Relaxed crystal structures

TiMn2Co4Sb3 (I-4m2), relaxed in r2SCAN:
{"group": "I-4m2", "cell": {"a": 4.159, "c": 17.692}, "sites": [["Ti", "2a", 0, 0, 0], ["Mn", "4e", 0, 0, 0.3352], ["Sb", "2b", 0, 0, 0.5], ["Sb", "4e", 0, 0, 0.1626], ["Co", "4f", 0, 0.5, 0.0808], ["Co", "2d", 0, 0.5, 0.75], ["Co", "2c", 0, 0.5, 0.25]]}

Mn2CoNiGe2 (P21/m), relaxed in r2SCAN:
{"group": "P2_1/m", "cell": {"a": 5.99, "b": 3.844, "c": 6.927, "beta": 89.24}, "sites": [["Mn", "2e", 0.0097, 0.25, 0.2013], ["Mn", "2e", 0.5145, 0.25, 0.3083], ["Co", "2e", 0.1603, 0.25, 0.5605], ["Ni", "2e", 0.6572, 0.25, 0.9374], ["Ge", "2e", 0.7712, 0.25, 0.6144], ["Ge", "2e", 0.2663, 0.25, 0.8843]]}

ScMn2Co2Ni2Sb3 (I-4m2), relaxed in r2SCAN:
{"group": "I-4m2", "cell": {"a": 4.239, "c": 17.971}, "sites": [["Sc", "2a", 0, 0, 0], ["Mn", "4e", 0, 0, 0.3335], ["Sb", "2b", 0, 0, 0.5], ["Sb", "4e", 0, 0, 0.1658], ["Ni", "4f", 0, 0.5, 0.0853], ["Co", "2d", 0, 0.5, 0.75], ["Co", "2c", 0, 0.5, 0.25]]}

ScMn2Co2Ni2SnSb2 (I-4m2), relaxed in r2SCAN:
{"group": "I-4m2", "cell": {"a": 4.238, "c": 17.934}, "sites": [["Sc", "2a", 0, 0, 0], ["Mn", "4e", 0, 0, 0.3343], ["Sn", "2b", 0, 0, 0.5], ["Sb", "4e", 0, 0, 0.1665], ["Ni", "4f", 0, 0.5, 0.0875], ["Co", "2d", 0, 0.5, 0.75], ["Co", "2c", 0, 0.5, 0.25]]}

TiMn2Co4Sb3 (P3m1), relaxed in r2SCAN:
{"group": "P3m1", "cell": {"a": 4.16, "c": 10.164}, "sites": [["Ti", "1a", 0, 0, 0], ["Co", "1a", 0, 0, 0.2559], ["Sb", "1a", 0, 0, 0.5141], ["Mn", "1c", "2/3", "1/3", 0.3305], ["Co", "1c", "2/3", "1/3", 0.5792], ["Sb", "1c", "2/3", "1/3", 0.8322], ["Mn", "1b", "1/3", "2/3", 0.6747], ["Co", "1b", "1/3", "2/3", 0.9235], ["Sb", "1b", "1/3", "2/3", 0.1666], ["Co", "1b", "1/3", "2/3", 0.4198]]}

TiMn2Co4Sb3 (P42/nmc), relaxed in r2SCAN:
{"group": "P4_2/nmc", "origin": 1, "cell": {"a": 4.157, "c": 17.729}, "sites": [["Ti", "2a", 0, 0, 0], ["Mn", "4c", 0, 0, 0.3351], ["Sb", "2b", 0, 0, 0.5], ["Sb", "4c", 0, 0, 0.1626], ["Co", "4d", 0, 0.5, 0.0804], ["Co", "4d", 0, 0.5, 0.2485]]}
